Relaxed structures from a DFT study of these cases:
- a 2-atom Ag cluster on Ag(111)
- a single Ag adatom on Ag(111)
- a 3-atom Ag cluster on Ag(111)
- a 4-atom Ag cluster on Ag(111)
- a 5-atom Ag cluster on Ag(111)
- a 6-atom Ag cluster on Ag(111)

They can include metastable forms and reference structures, such as a clean host or a free molecule. Learned potentials proposed many of the starting structures, and made any amorphous part.

A slab (Ag65), relaxed in r2SCAN+rVV10 with the first 32 atoms held:
65
Lattice="11.5315 0 0 5.7657 9.9866 0 0 0 25.6" pbc="T T F"
Ag 1.441 0.832 2
Ag 4.324 0.832 2
Ag 7.207 0.832 2
Ag 10.09 0.832 2
Ag 2.883 3.329 2
Ag 5.766 3.329 2
Ag 8.649 3.329 2
Ag 11.532 3.329 2
Ag 4.324 5.826 2
Ag 7.207 5.826 2
Ag 10.09 5.826 2
Ag 12.973 5.826 2
Ag 5.766 8.322 2
Ag 8.649 8.322 2
Ag 11.532 8.322 2
Ag 14.414 8.322 2
Ag 2.883 1.664 4.354
Ag 5.766 1.664 4.354
Ag 8.649 1.664 4.354
Ag 11.532 1.664 4.354
Ag 4.324 4.161 4.354
Ag 7.207 4.161 4.354
Ag 10.09 4.161 4.354
Ag 12.973 4.161 4.354
Ag 5.766 6.658 4.354
Ag 8.649 6.658 4.354
Ag 11.532 6.658 4.354
Ag 14.414 6.658 4.354
Ag 7.207 9.154 4.354
Ag 10.09 9.154 4.354
Ag 12.973 9.154 4.354
Ag 15.856 9.154 4.354
Ag 4.321 2.492 6.681
Ag 7.203 2.488 6.676
Ag 10.086 2.492 6.681
Ag 12.969 2.494 6.674
Ag 5.762 4.991 6.668
Ag 8.645 4.991 6.668
Ag 11.53 4.993 6.681
Ag 14.409 4.993 6.681
Ag 7.204 7.487 6.669
Ag 10.092 7.491 6.676
Ag 12.969 7.489 6.667
Ag 15.847 7.49 6.676
Ag 8.647 9.985 6.681
Ag 11.529 9.984 6.667
Ag 14.41 9.984 6.667
Ag 17.291 9.985 6.681
Ag 1.437 0.832 9.015
Ag 4.324 0.827 9.028
Ag 10.081 0.827 9.028
Ag 7.203 0.867 9.002
Ag 2.877 3.325 9.015
Ag 5.758 3.336 9.01
Ag 8.648 3.335 9.01
Ag 11.529 3.325 9.015
Ag 4.327 5.815 9.01
Ag 7.203 5.823 9.007
Ag 10.08 5.816 9.01
Ag 12.969 5.828 9.028
Ag 5.772 8.318 9.01
Ag 8.635 8.318 9.01
Ag 11.495 8.301 9.002
Ag 14.444 8.3 9.001
Ag 12.972 9.151 11.113

A slab (Ag65), relaxed in r2SCAN+rVV10 with the first 32 atoms held:
65
Lattice="11.5315 0 0 5.7657 9.9866 0 0 0 25.6" pbc="T T F"
Ag 1.441 0.832 2
Ag 4.324 0.832 2
Ag 7.207 0.832 2
Ag 10.09 0.832 2
Ag 2.883 3.329 2
Ag 5.766 3.329 2
Ag 8.649 3.329 2
Ag 11.532 3.329 2
Ag 4.324 5.826 2
Ag 7.207 5.826 2
Ag 10.09 5.826 2
Ag 12.973 5.826 2
Ag 5.766 8.322 2
Ag 8.649 8.322 2
Ag 11.532 8.322 2
Ag 14.414 8.322 2
Ag 2.883 1.664 4.354
Ag 5.766 1.664 4.354
Ag 8.649 1.664 4.354
Ag 11.532 1.664 4.354
Ag 4.324 4.161 4.354
Ag 7.207 4.161 4.354
Ag 10.09 4.161 4.354
Ag 12.973 4.161 4.354
Ag 5.766 6.658 4.354
Ag 8.649 6.658 4.354
Ag 11.532 6.658 4.354
Ag 14.414 6.658 4.354
Ag 7.207 9.154 4.354
Ag 10.09 9.154 4.354
Ag 12.973 9.154 4.354
Ag 15.856 9.154 4.354
Ag 4.322 2.495 6.672
Ag 7.206 2.496 6.667
Ag 10.087 2.492 6.674
Ag 12.969 2.496 6.667
Ag 5.762 4.996 6.674
Ag 8.643 4.993 6.674
Ag 11.532 4.993 6.674
Ag 14.413 4.997 6.674
Ag 7.2 7.487 6.674
Ag 10.088 7.487 6.667
Ag 12.975 7.487 6.674
Ag 15.853 7.488 6.656
Ag 8.646 9.985 6.672
Ag 11.529 9.985 6.672
Ag 14.415 9.981 6.674
Ag 17.291 9.982 6.674
Ag 1.443 0.837 9.004
Ag 4.321 0.83 9.009
Ag 7.199 0.837 9.004
Ag 10.087 0.828 9.028
Ag 2.876 3.319 9.004
Ag 5.766 3.319 9.004
Ag 8.646 3.327 9.007
Ag 11.527 3.327 9.007
Ag 4.321 5.789 8.999
Ag 7.202 5.824 9.027
Ag 10.087 5.822 9.007
Ag 12.972 5.825 9.027
Ag 5.793 8.337 8.999
Ag 8.654 8.321 9.004
Ag 11.52 8.321 9.004
Ag 14.381 8.338 8.999
Ag 15.852 7.488 11.117

A slab (Ag65), relaxed in RPBE with the first 32 atoms held:
65
Lattice="11.9102 0 0 5.9551 10.3145 0 0 0 26.4407" pbc="T T F"
Ag 1.488 0.859 2.066
Ag 4.466 0.859 2.066
Ag 7.444 0.859 2.066
Ag 10.421 0.859 2.066
Ag 2.978 3.438 2.066
Ag 5.955 3.438 2.066
Ag 8.933 3.438 2.066
Ag 11.911 3.438 2.066
Ag 4.466 6.017 2.066
Ag 7.444 6.017 2.066
Ag 10.421 6.017 2.066
Ag 13.399 6.017 2.066
Ag 5.955 8.595 2.066
Ag 8.933 8.595 2.066
Ag 11.911 8.595 2.066
Ag 14.887 8.595 2.066
Ag 2.978 1.719 4.497
Ag 5.955 1.719 4.497
Ag 8.933 1.719 4.497
Ag 11.911 1.719 4.497
Ag 4.466 4.298 4.497
Ag 7.444 4.298 4.497
Ag 10.421 4.298 4.497
Ag 13.399 4.298 4.497
Ag 5.955 6.877 4.497
Ag 8.933 6.877 4.497
Ag 11.911 6.877 4.497
Ag 14.887 6.877 4.497
Ag 7.444 9.455 4.497
Ag 10.421 9.455 4.497
Ag 13.399 9.455 4.497
Ag 16.377 9.455 4.497
Ag 2.98 0 6.889
Ag 11.908 0 6.889
Ag 1.489 2.579 6.883
Ag 4.468 2.577 6.889
Ag 7.444 2.562 6.896
Ag 10.421 2.577 6.889
Ag 5.956 5.158 6.876
Ag 8.932 5.158 6.876
Ag 11.912 5.16 6.889
Ag 14.887 5.16 6.889
Ag 7.444 7.735 6.876
Ag 10.437 7.745 6.896
Ag 13.399 7.741 6.884
Ag 16.362 7.745 6.896
Ag 11.915 10.312 6.883
Ag 14.884 10.312 6.883
Ag 1.489 0.862 9.298
Ag 4.466 0.86 9.306
Ag 7.444 0.885 9.315
Ag 10.422 0.86 9.306
Ag 2.976 3.437 9.298
Ag 5.953 3.447 9.291
Ag 8.936 3.447 9.291
Ag 11.913 3.437 9.298
Ag 4.473 6.01 9.291
Ag 7.444 6.017 9.29
Ag 10.416 6.011 9.292
Ag 13.399 6.017 9.306
Ag 5.964 8.593 9.292
Ag 8.924 8.593 9.292
Ag 11.889 8.583 9.316
Ag 14.91 8.583 9.316
Ag 13.399 9.455 11.526

A slab (Ag65), relaxed in PBEsol with the first 32 atoms held:
65
Lattice="11.467 0 0 5.7335 9.9307 0 0 0 25.4569" pbc="T T F"
Ag 1.433 0.827 1.989
Ag 4.3 0.827 1.989
Ag 7.167 0.827 1.989
Ag 10.034 0.827 1.989
Ag 2.867 3.31 1.989
Ag 5.734 3.31 1.989
Ag 8.601 3.31 1.989
Ag 11.467 3.31 1.989
Ag 4.3 5.793 1.989
Ag 7.167 5.793 1.989
Ag 10.034 5.793 1.989
Ag 12.901 5.793 1.989
Ag 5.734 8.275 1.989
Ag 8.601 8.275 1.989
Ag 11.467 8.275 1.989
Ag 14.333 8.275 1.989
Ag 2.867 1.655 4.33
Ag 5.734 1.655 4.33
Ag 8.601 1.655 4.33
Ag 11.467 1.655 4.33
Ag 4.3 4.138 4.33
Ag 7.167 4.138 4.33
Ag 10.034 4.138 4.33
Ag 12.901 4.138 4.33
Ag 5.734 6.621 4.33
Ag 8.601 6.621 4.33
Ag 11.467 6.621 4.33
Ag 14.333 6.621 4.33
Ag 7.167 9.103 4.33
Ag 10.034 9.103 4.33
Ag 12.9 9.103 4.33
Ag 15.767 9.103 4.33
Ag 4.297 2.478 6.64
Ag 7.163 2.474 6.635
Ag 10.029 2.478 6.64
Ag 12.897 2.48 6.634
Ag 5.73 4.963 6.627
Ag 8.597 4.963 6.628
Ag 11.465 4.965 6.64
Ag 14.328 4.965 6.64
Ag 7.163 7.446 6.628
Ag 10.035 7.449 6.635
Ag 12.897 7.447 6.626
Ag 15.759 7.448 6.635
Ag 8.599 9.929 6.64
Ag 11.464 9.928 6.626
Ag 14.329 9.928 6.626
Ag 17.194 9.929 6.64
Ag 7.162 0.862 8.94
Ag 5.726 3.317 8.948
Ag 8.599 3.317 8.947
Ag 4.303 5.782 8.948
Ag 7.163 5.79 8.945
Ag 10.023 5.783 8.947
Ag 5.739 8.271 8.947
Ag 8.587 8.271 8.947
Ag 11.431 8.255 8.94
Ag 14.363 8.254 8.938
Ag 1.429 0.827 8.952
Ag 4.3 0.823 8.965
Ag 10.025 0.822 8.966
Ag 2.861 3.307 8.952
Ag 11.465 3.307 8.952
Ag 12.896 5.796 8.966
Ag 12.899 9.1 11.039

A slab (Ag66), relaxed in r2SCAN+rVV10 with the first 32 atoms held:
66
Lattice="11.5315 0 0 5.7657 9.9866 0 0 0 25.6" pbc="T T F"
Ag 1.441 0.832 2
Ag 4.324 0.832 2
Ag 7.207 0.832 2
Ag 10.09 0.832 2
Ag 2.883 3.329 2
Ag 5.766 3.329 2
Ag 8.649 3.329 2
Ag 11.532 3.329 2
Ag 4.324 5.826 2
Ag 7.207 5.826 2
Ag 10.09 5.826 2
Ag 12.973 5.826 2
Ag 5.766 8.322 2
Ag 8.649 8.322 2
Ag 11.532 8.322 2
Ag 14.414 8.322 2
Ag 2.883 1.664 4.354
Ag 5.766 1.664 4.354
Ag 8.649 1.664 4.354
Ag 11.532 1.664 4.354
Ag 4.324 4.161 4.354
Ag 7.207 4.161 4.354
Ag 10.09 4.161 4.354
Ag 12.973 4.161 4.354
Ag 5.766 6.658 4.354
Ag 8.649 6.658 4.354
Ag 11.532 6.658 4.354
Ag 14.414 6.658 4.354
Ag 7.207 9.154 4.354
Ag 10.09 9.154 4.354
Ag 12.973 9.154 4.354
Ag 15.856 9.154 4.354
Ag 2.879 -0.001 6.688
Ag 8.645 -0.001 6.663
Ag 1.438 2.491 6.68
Ag 4.32 2.491 6.68
Ag 7.203 2.49 6.678
Ag 10.086 2.49 6.677
Ag 5.761 4.991 6.672
Ag 8.645 4.993 6.662
Ag 11.528 4.992 6.672
Ag 14.41 4.993 6.685
Ag 4.322 7.488 6.667
Ag 7.201 7.489 6.67
Ag 10.089 7.49 6.67
Ag 12.967 7.488 6.667
Ag 11.528 9.983 6.673
Ag 17.293 9.983 6.673
Ag 1.434 0.829 9.031
Ag 4.323 0.829 9.031
Ag 7.194 0.867 9.011
Ag 10.095 0.869 9.01
Ag 2.879 3.323 9.014
Ag 5.756 3.336 9.011
Ag 8.644 3.344 9.004
Ag 11.533 3.336 9.011
Ag 4.33 5.816 9.022
Ag 7.209 5.818 9.005
Ag 10.079 5.818 9.005
Ag 12.959 5.817 9.023
Ag 5.799 8.306 9.013
Ag 8.644 8.315 9.009
Ag 11.489 8.306 9.012
Ag 14.411 8.276 8.955
Ag 13.022 9.13 11.145
Ag 15.797 9.136 11.145

A slab (Ag66), relaxed in r2SCAN+rVV10 with the first 32 atoms held:
66
Lattice="11.5315 0 0 5.7657 9.9866 0 0 0 25.6" pbc="T T F"
Ag 1.441 0.832 2
Ag 4.324 0.832 2
Ag 7.207 0.832 2
Ag 10.09 0.832 2
Ag 2.883 3.329 2
Ag 5.766 3.329 2
Ag 8.649 3.329 2
Ag 11.532 3.329 2
Ag 4.324 5.826 2
Ag 7.207 5.826 2
Ag 10.09 5.826 2
Ag 12.973 5.826 2
Ag 5.766 8.322 2
Ag 8.649 8.322 2
Ag 11.532 8.322 2
Ag 14.414 8.322 2
Ag 2.883 1.664 4.354
Ag 5.766 1.664 4.354
Ag 8.649 1.664 4.354
Ag 11.532 1.664 4.354
Ag 4.324 4.161 4.354
Ag 7.207 4.161 4.354
Ag 10.09 4.161 4.354
Ag 12.973 4.161 4.354
Ag 5.766 6.658 4.354
Ag 8.649 6.658 4.354
Ag 11.532 6.658 4.354
Ag 14.414 6.658 4.354
Ag 7.207 9.154 4.354
Ag 10.09 9.154 4.354
Ag 12.973 9.154 4.354
Ag 15.856 9.154 4.354
Ag 2.879 -0.001 6.675
Ag 5.762 0.005 6.683
Ag 8.645 0 6.675
Ag 11.527 0.001 6.681
Ag 1.441 2.493 6.673
Ag 4.321 2.492 6.663
Ag 7.203 2.491 6.664
Ag 10.084 2.492 6.673
Ag 2.88 4.987 6.678
Ag 5.762 4.994 6.671
Ag 8.644 4.987 6.677
Ag 11.528 4.99 6.676
Ag 7.203 7.487 6.672
Ag 10.085 7.488 6.671
Ag 12.971 7.488 6.671
Ag 15.852 7.487 6.672
Ag 1.437 0.83 9.031
Ag 4.307 0.796 9.014
Ag 7.215 0.797 9.016
Ag 10.086 0.83 9.031
Ag 2.844 3.339 9.016
Ag 8.68 3.339 9.014
Ag 11.528 3.329 9.005
Ag 5.761 3.368 8.957
Ag 4.312 5.832 9.023
Ag 7.211 5.831 9.024
Ag 10.09 5.828 9.008
Ag 12.964 5.828 9.008
Ag 5.761 8.321 9.01
Ag 8.64 8.312 9.008
Ag 11.528 8.306 9.005
Ag 14.415 8.312 9.008
Ag 4.375 2.514 11.155
Ag 7.15 2.52 11.155

A slab (Ag66), relaxed in RPBE with the first 32 atoms held:
66
Lattice="11.9102 0 0 5.9551 10.3145 0 0 0 26.4407" pbc="T T F"
Ag 1.488 0.859 2.066
Ag 4.466 0.859 2.066
Ag 7.444 0.859 2.066
Ag 10.421 0.859 2.066
Ag 2.978 3.438 2.066
Ag 5.955 3.438 2.066
Ag 8.933 3.438 2.066
Ag 11.911 3.438 2.066
Ag 4.466 6.017 2.066
Ag 7.444 6.017 2.066
Ag 10.421 6.017 2.066
Ag 13.399 6.017 2.066
Ag 5.955 8.595 2.066
Ag 8.933 8.595 2.066
Ag 11.911 8.595 2.066
Ag 14.887 8.595 2.066
Ag 2.978 1.719 4.497
Ag 5.955 1.719 4.497
Ag 8.933 1.719 4.497
Ag 11.911 1.719 4.497
Ag 4.466 4.298 4.497
Ag 7.444 4.298 4.497
Ag 10.421 4.298 4.497
Ag 13.399 4.298 4.497
Ag 5.955 6.877 4.497
Ag 8.933 6.877 4.497
Ag 11.911 6.877 4.497
Ag 14.887 6.877 4.497
Ag 7.444 9.455 4.497
Ag 10.421 9.455 4.497
Ag 13.399 9.455 4.497
Ag 16.377 9.455 4.497
Ag 2.974 -0.001 6.9
Ag 8.929 -0.001 6.873
Ag 1.485 2.573 6.891
Ag 4.462 2.573 6.891
Ag 7.44 2.572 6.889
Ag 10.418 2.572 6.889
Ag 5.951 5.155 6.883
Ag 8.928 5.157 6.873
Ag 11.907 5.155 6.883
Ag 14.884 5.157 6.896
Ag 4.464 7.734 6.877
Ag 7.437 7.736 6.881
Ag 10.42 7.736 6.881
Ag 13.393 7.734 6.878
Ag 11.907 10.311 6.884
Ag 17.861 10.311 6.885
Ag 14.884 8.547 9.24
Ag 1.482 0.856 9.319
Ag 4.465 0.856 9.319
Ag 7.43 0.896 9.298
Ag 10.426 0.897 9.297
Ag 2.973 3.432 9.301
Ag 5.945 3.445 9.298
Ag 11.912 3.446 9.297
Ag 8.928 3.453 9.29
Ag 4.472 6.007 9.309
Ag 7.445 6.009 9.292
Ag 10.41 6.009 9.291
Ag 13.385 6.008 9.31
Ag 5.989 8.579 9.3
Ag 8.928 8.588 9.296
Ag 11.866 8.579 9.299
Ag 13.45 9.43 11.502
Ag 16.316 9.435 11.502

A slab (Ag66), relaxed in PBEsol with the first 32 atoms held:
66
Lattice="11.467 0 0 5.7335 9.9307 0 0 0 25.4569" pbc="T T F"
Ag 1.433 0.827 1.989
Ag 4.3 0.827 1.989
Ag 7.167 0.827 1.989
Ag 10.034 0.827 1.989
Ag 2.867 3.31 1.989
Ag 5.734 3.31 1.989
Ag 8.601 3.31 1.989
Ag 11.467 3.31 1.989
Ag 4.3 5.793 1.989
Ag 7.167 5.793 1.989
Ag 10.034 5.793 1.989
Ag 12.901 5.793 1.989
Ag 5.734 8.275 1.989
Ag 8.601 8.275 1.989
Ag 11.467 8.275 1.989
Ag 14.333 8.275 1.989
Ag 2.867 1.655 4.33
Ag 5.734 1.655 4.33
Ag 8.601 1.655 4.33
Ag 11.467 1.655 4.33
Ag 4.3 4.138 4.33
Ag 7.167 4.138 4.33
Ag 10.034 4.138 4.33
Ag 12.901 4.138 4.33
Ag 5.734 6.621 4.33
Ag 8.601 6.621 4.33
Ag 11.467 6.621 4.33
Ag 14.333 6.621 4.33
Ag 7.167 9.103 4.33
Ag 10.034 9.103 4.33
Ag 12.9 9.103 4.33
Ag 15.767 9.103 4.33
Ag 2.863 -0.001 6.647
Ag 8.597 -0.001 6.622
Ag 1.43 2.477 6.639
Ag 4.296 2.478 6.639
Ag 7.163 2.476 6.637
Ag 10.03 2.476 6.636
Ag 5.729 4.963 6.631
Ag 8.596 4.965 6.622
Ag 11.464 4.963 6.631
Ag 14.33 4.965 6.644
Ag 4.298 7.446 6.626
Ag 7.16 7.448 6.629
Ag 10.032 7.448 6.629
Ag 12.895 7.446 6.626
Ag 11.464 9.927 6.633
Ag 17.197 9.927 6.633
Ag 7.154 0.862 8.949
Ag 10.038 0.864 8.947
Ag 5.724 3.317 8.948
Ag 8.596 3.325 8.941
Ag 11.468 3.318 8.948
Ag 7.168 5.785 8.943
Ag 10.023 5.785 8.942
Ag 14.33 8.229 8.893
Ag 8.596 8.269 8.946
Ag 11.425 8.259 8.949
Ag 1.426 0.824 8.969
Ag 4.299 0.824 8.968
Ag 2.863 3.304 8.952
Ag 4.305 5.784 8.96
Ag 12.887 5.784 8.96
Ag 5.767 8.259 8.95
Ag 12.949 9.079 11.07
Ag 15.709 9.084 11.07

A slab (Ag67), relaxed in r2SCAN+rVV10 with the first 32 atoms held:
67
Lattice="11.5315 0 0 5.7657 9.9866 0 0 0 25.6" pbc="T T F"
Ag 1.441 0.832 2
Ag 4.324 0.832 2
Ag 7.207 0.832 2
Ag 10.09 0.832 2
Ag 2.883 3.329 2
Ag 5.766 3.329 2
Ag 8.649 3.329 2
Ag 11.532 3.329 2
Ag 4.324 5.826 2
Ag 7.207 5.826 2
Ag 10.09 5.826 2
Ag 12.973 5.826 2
Ag 5.766 8.322 2
Ag 8.649 8.322 2
Ag 11.532 8.322 2
Ag 14.414 8.322 2
Ag 2.883 1.664 4.354
Ag 5.766 1.664 4.354
Ag 8.649 1.664 4.354
Ag 11.532 1.664 4.354
Ag 4.324 4.161 4.354
Ag 7.207 4.161 4.354
Ag 10.09 4.161 4.354
Ag 12.973 4.161 4.354
Ag 5.766 6.658 4.354
Ag 8.649 6.658 4.354
Ag 11.532 6.658 4.354
Ag 14.414 6.658 4.354
Ag 7.207 9.154 4.354
Ag 10.09 9.154 4.354
Ag 12.973 9.154 4.354
Ag 15.856 9.154 4.354
Ag 5.765 0.001 6.669
Ag 8.645 0.001 6.669
Ag 4.321 2.494 6.678
Ag 7.205 2.491 6.667
Ag 10.089 2.494 6.678
Ag 12.97 2.5 6.684
Ag 2.884 4.992 6.669
Ag 5.76 4.994 6.667
Ag 8.65 4.994 6.667
Ag 11.526 4.992 6.669
Ag 4.324 7.485 6.669
Ag 7.205 7.49 6.679
Ag 10.086 7.486 6.669
Ag 12.97 7.488 6.669
Ag 8.65 9.982 6.684
Ag 17.29 9.982 6.684
Ag 1.438 0.83 9.009
Ag 4.319 0.841 9.028
Ag 10.088 0.841 9.028
Ag 7.203 0.871 9.022
Ag 2.888 3.32 9.028
Ag 5.766 3.329 9.003
Ag 8.641 3.329 9.003
Ag 11.519 3.32 9.028
Ag 4.356 5.803 9.022
Ag 7.204 5.818 9.003
Ag 10.052 5.803 9.022
Ag 12.97 5.759 8.975
Ag 5.772 8.315 9.028
Ag 8.635 8.315 9.028
Ag 11.472 8.352 8.976
Ag 14.467 8.352 8.975
Ag 11.564 6.676 11.169
Ag 14.374 6.677 11.169
Ag 12.969 9.11 11.169

A slab (Ag67), relaxed in r2SCAN+rVV10 with the first 32 atoms held:
67
Lattice="11.5315 0 0 5.7657 9.9866 0 0 0 25.6" pbc="T T F"
Ag 1.441 0.832 2
Ag 4.324 0.832 2
Ag 7.207 0.832 2
Ag 10.09 0.832 2
Ag 2.883 3.329 2
Ag 5.766 3.329 2
Ag 8.649 3.329 2
Ag 11.532 3.329 2
Ag 4.324 5.826 2
Ag 7.207 5.826 2
Ag 10.09 5.826 2
Ag 12.973 5.826 2
Ag 5.766 8.322 2
Ag 8.649 8.322 2
Ag 11.532 8.322 2
Ag 14.414 8.322 2
Ag 2.883 1.664 4.354
Ag 5.766 1.664 4.354
Ag 8.649 1.664 4.354
Ag 11.532 1.664 4.354
Ag 4.324 4.161 4.354
Ag 7.207 4.161 4.354
Ag 10.09 4.161 4.354
Ag 12.973 4.161 4.354
Ag 5.766 6.658 4.354
Ag 8.649 6.658 4.354
Ag 11.532 6.658 4.354
Ag 14.414 6.658 4.354
Ag 7.207 9.154 4.354
Ag 10.09 9.154 4.354
Ag 12.973 9.154 4.354
Ag 15.856 9.154 4.354
Ag 8.647 0.005 6.667
Ag 1.443 2.5 6.675
Ag 4.319 2.5 6.675
Ag 7.202 2.493 6.677
Ag 10.092 2.493 6.677
Ag 5.77 4.989 6.667
Ag 8.647 4.996 6.677
Ag 11.524 4.989 6.667
Ag 14.413 4.997 6.675
Ag 7.2 7.489 6.676
Ag 10.094 7.489 6.676
Ag 12.976 7.486 6.676
Ag 15.85 7.486 6.676
Ag 5.762 9.98 6.676
Ag 8.647 9.985 6.68
Ag 11.532 9.98 6.675
Ag 1.441 0.829 9.005
Ag 4.32 0.829 9.005
Ag 7.197 0.839 9.028
Ag 10.095 0.839 9.028
Ag 2.88 3.29 9.029
Ag 5.767 3.316 9.028
Ag 8.646 3.327 9.006
Ag 11.525 3.316 9.028
Ag 4.376 5.792 8.982
Ag 7.215 5.826 9.028
Ag 10.076 5.826 9.028
Ag 12.915 5.792 8.982
Ag 5.795 8.339 9.03
Ag 8.646 8.323 9.005
Ag 11.497 8.339 9.03
Ag 14.412 8.384 8.982
Ag 14.411 5.034 11.181
Ag 13.008 7.466 11.181
Ag 15.816 7.465 11.181

A slab (Ag67), relaxed in r2SCAN+rVV10 with the first 32 atoms held:
67
Lattice="11.5315 0 0 5.7657 9.9866 0 0 0 25.6" pbc="T T F"
Ag 1.441 0.832 2
Ag 4.324 0.832 2
Ag 7.207 0.832 2
Ag 10.09 0.832 2
Ag 2.883 3.329 2
Ag 5.766 3.329 2
Ag 8.649 3.329 2
Ag 11.532 3.329 2
Ag 4.324 5.826 2
Ag 7.207 5.826 2
Ag 10.09 5.826 2
Ag 12.973 5.826 2
Ag 5.766 8.322 2
Ag 8.649 8.322 2
Ag 11.532 8.322 2
Ag 14.414 8.322 2
Ag 2.883 1.664 4.354
Ag 5.766 1.664 4.354
Ag 8.649 1.664 4.354
Ag 11.532 1.664 4.354
Ag 4.324 4.161 4.354
Ag 7.207 4.161 4.354
Ag 10.09 4.161 4.354
Ag 12.973 4.161 4.354
Ag 5.766 6.658 4.354
Ag 8.649 6.658 4.354
Ag 11.532 6.658 4.354
Ag 14.414 6.658 4.354
Ag 7.207 9.154 4.354
Ag 10.09 9.154 4.354
Ag 12.973 9.154 4.354
Ag 15.856 9.154 4.354
Ag 1.44 2.497 6.673
Ag 4.322 2.498 6.684
Ag 7.203 2.496 6.672
Ag 10.088 2.497 6.665
Ag 5.77 4.99 6.66
Ag 8.645 4.993 6.671
Ag 11.53 4.993 6.67
Ag 14.405 4.99 6.66
Ag 7.209 7.487 6.668
Ag 10.088 7.489 6.69
Ag 12.967 7.487 6.668
Ag 15.853 7.493 6.662
Ag 5.765 9.983 6.674
Ag 8.646 9.98 6.679
Ag 11.529 9.98 6.679
Ag 14.41 9.983 6.674
Ag 4.321 5.785 8.944
Ag 1.444 0.84 9.012
Ag 4.321 0.83 9.013
Ag 7.199 0.84 9.011
Ag 10.087 0.84 9.004
Ag 2.87 3.328 9.024
Ag 5.772 3.328 9.024
Ag 8.65 3.323 9.008
Ag 11.523 3.323 9.008
Ag 7.235 5.814 9.016
Ag 10.087 5.819 9.012
Ag 12.938 5.814 9.016
Ag 5.776 8.349 9.004
Ag 8.641 8.317 9.036
Ag 11.533 8.317 9.036
Ag 14.398 8.349 9.004
Ag 5.727 6.627 11.172
Ag 14.445 6.627 11.172
Ag 4.32 7.096 13.378

A slab (Ag67), relaxed in r2SCAN+rVV10 with the first 32 atoms held:
67
Lattice="11.5315 0 0 5.7657 9.9866 0 0 0 25.6" pbc="T T F"
Ag 1.441 0.832 2
Ag 4.324 0.832 2
Ag 7.207 0.832 2
Ag 10.09 0.832 2
Ag 2.883 3.329 2
Ag 5.766 3.329 2
Ag 8.649 3.329 2
Ag 11.532 3.329 2
Ag 4.324 5.826 2
Ag 7.207 5.826 2
Ag 10.09 5.826 2
Ag 12.973 5.826 2
Ag 5.766 8.322 2
Ag 8.649 8.322 2
Ag 11.532 8.322 2
Ag 14.414 8.322 2
Ag 2.883 1.664 4.354
Ag 5.766 1.664 4.354
Ag 8.649 1.664 4.354
Ag 11.532 1.664 4.354
Ag 4.324 4.161 4.354
Ag 7.207 4.161 4.354
Ag 10.09 4.161 4.354
Ag 12.973 4.161 4.354
Ag 5.766 6.658 4.354
Ag 8.649 6.658 4.354
Ag 11.532 6.658 4.354
Ag 14.414 6.658 4.354
Ag 7.207 9.154 4.354
Ag 10.09 9.154 4.354
Ag 12.973 9.154 4.354
Ag 15.856 9.154 4.354
Ag 0 -0.001 6.674
Ag 1.441 2.498 6.674
Ag 4.322 2.499 6.661
Ag 7.2 2.492 6.682
Ag 10.087 2.494 6.671
Ag 2.882 4.991 6.672
Ag 5.761 4.995 6.671
Ag 8.645 4.992 6.671
Ag 11.53 4.992 6.679
Ag 7.207 7.49 6.674
Ag 10.091 7.489 6.675
Ag 12.971 7.49 6.672
Ag 15.848 7.485 6.685
Ag 8.637 9.98 6.662
Ag 11.532 9.983 6.661
Ag 14.414 9.981 6.671
Ag 4.289 0.812 8.945
Ag 1.433 0.835 9.027
Ag 7.232 0.826 9.009
Ag 10.094 0.83 9.008
Ag 2.857 3.347 9.019
Ag 8.651 3.33 9.007
Ag 11.522 3.326 9.011
Ag 5.774 3.353 9.009
Ag 4.319 5.821 9.037
Ag 7.207 5.83 9.008
Ag 10.084 5.818 9.011
Ag 12.967 5.822 9.007
Ag 5.763 8.32 9.01
Ag 8.647 8.313 9.027
Ag 11.534 8.29 9.02
Ag 14.408 8.319 9.037
Ag 5.713 0.01 11.182
Ag 4.308 2.447 11.182
Ag 5.549 1.539 13.349

A slab (Ag67), relaxed in RPBE with the first 32 atoms held:
67
Lattice="11.9102 0 0 5.9551 10.3145 0 0 0 26.4407" pbc="T T F"
Ag 1.488 0.859 2.066
Ag 4.466 0.859 2.066
Ag 7.444 0.859 2.066
Ag 10.421 0.859 2.066
Ag 2.978 3.438 2.066
Ag 5.955 3.438 2.066
Ag 8.933 3.438 2.066
Ag 11.911 3.438 2.066
Ag 4.466 6.017 2.066
Ag 7.444 6.017 2.066
Ag 10.421 6.017 2.066
Ag 13.399 6.017 2.066
Ag 5.955 8.595 2.066
Ag 8.933 8.595 2.066
Ag 11.911 8.595 2.066
Ag 14.887 8.595 2.066
Ag 2.978 1.719 4.497
Ag 5.955 1.719 4.497
Ag 8.933 1.719 4.497
Ag 11.911 1.719 4.497
Ag 4.466 4.298 4.497
Ag 7.444 4.298 4.497
Ag 10.421 4.298 4.497
Ag 13.399 4.298 4.497
Ag 5.955 6.877 4.497
Ag 8.933 6.877 4.497
Ag 11.911 6.877 4.497
Ag 14.887 6.877 4.497
Ag 7.444 9.455 4.497
Ag 10.421 9.455 4.497
Ag 13.399 9.455 4.497
Ag 16.377 9.455 4.497
Ag 5.954 0.001 6.88
Ag 8.929 0.001 6.88
Ag 4.463 2.576 6.889
Ag 7.441 2.573 6.878
Ag 10.42 2.576 6.89
Ag 13.396 2.582 6.895
Ag 2.978 5.156 6.88
Ag 5.949 5.157 6.878
Ag 8.934 5.158 6.878
Ag 11.905 5.156 6.88
Ag 4.466 7.731 6.88
Ag 7.442 7.736 6.89
Ag 10.417 7.731 6.88
Ag 13.396 7.734 6.88
Ag 8.934 10.31 6.895
Ag 17.858 10.31 6.896
Ag 1.485 0.857 9.295
Ag 4.461 0.869 9.315
Ag 7.44 0.899 9.309
Ag 10.419 0.869 9.315
Ag 2.983 3.429 9.315
Ag 5.956 3.438 9.289
Ag 8.925 3.438 9.289
Ag 11.897 3.43 9.315
Ag 13.396 5.948 9.261
Ag 4.499 5.993 9.309
Ag 7.44 6.01 9.289
Ag 10.382 5.994 9.309
Ag 5.962 8.588 9.316
Ag 8.919 8.588 9.315
Ag 11.849 8.626 9.261
Ag 14.942 8.627 9.261
Ag 11.944 6.895 11.526
Ag 14.847 6.896 11.527
Ag 13.395 9.409 11.527
